Relaxed point defects in CuHg2InSe4 (Cm)

Each is one defect in a periodic cell, named by the atoms that it adds and removes. Nearby atoms may have rearranged, and its site needn't be the most stable one. Unless it was free, the lattice is the bulk crystal's, which may come from another functional.

One Cu vacancy (Cu5Hg12In6Se24), relaxed in r2SCAN+rVV10:
47
Lattice="4.4582 -6.2945 6.46 4.4582 6.2945 6.46 -24.577 0 -13.0041" pbc="T T T"
Hg -22.313 -2.125 -10.284
Hg -22.313 2.125 -10.284
Se -18.377 -2.105 -8.309
Se -18.377 2.105 -8.309
Cu -12.275 0 -6.488
Se -16.29 -2.092 -4.615
Se -16.29 2.092 -4.615
Hg -9.93 -2.093 -3.754
Hg -9.93 2.093 -3.754
Hg -17.804 0 -3.735
In -13.958 -2.067 -3.488
In -13.958 2.067 -3.488
Se -13.937 0 -1.864
Se -6.064 -2.091 -1.786
Se -6.064 2.091 -1.786
Se -9.922 -2.077 -1.162
Se -9.922 2.077 -1.162
Hg -11.456 -4.186 -0.829
Hg -11.522 0 -0.842
Hg -11.456 4.186 -0.829
Cu -7.811 -2.084 -0.018
Cu -7.811 2.084 -0.018
Se -7.618 -4.19 1.162
Se -7.612 0 1.197
Se -7.618 4.19 1.162
Se -3.987 -2.122 1.862
Se -11.854 0 1.857
Se -3.987 2.122 1.862
Hg -5.411 0 2.684
In -1.647 -2.124 2.994
In -9.528 0 2.975
In -1.647 2.124 2.994
Se -1.636 0 4.633
Se 2.368 -2.107 5.322
Se -5.466 0 5.282
Se 2.368 2.107 5.322
Hg 0.904 -4.303 5.608
Hg 0.842 0 5.605
Hg 0.904 4.303 5.608
Cu 4.46 -2.106 6.518
Cu 4.46 2.106 6.518
Se 4.637 -4.201 7.648
Se 4.637 4.201 7.648
Se 4.667 0 7.684
Se 0.461 0 8.319
In 2.774 0 9.484
Se 6.995 0 11.836
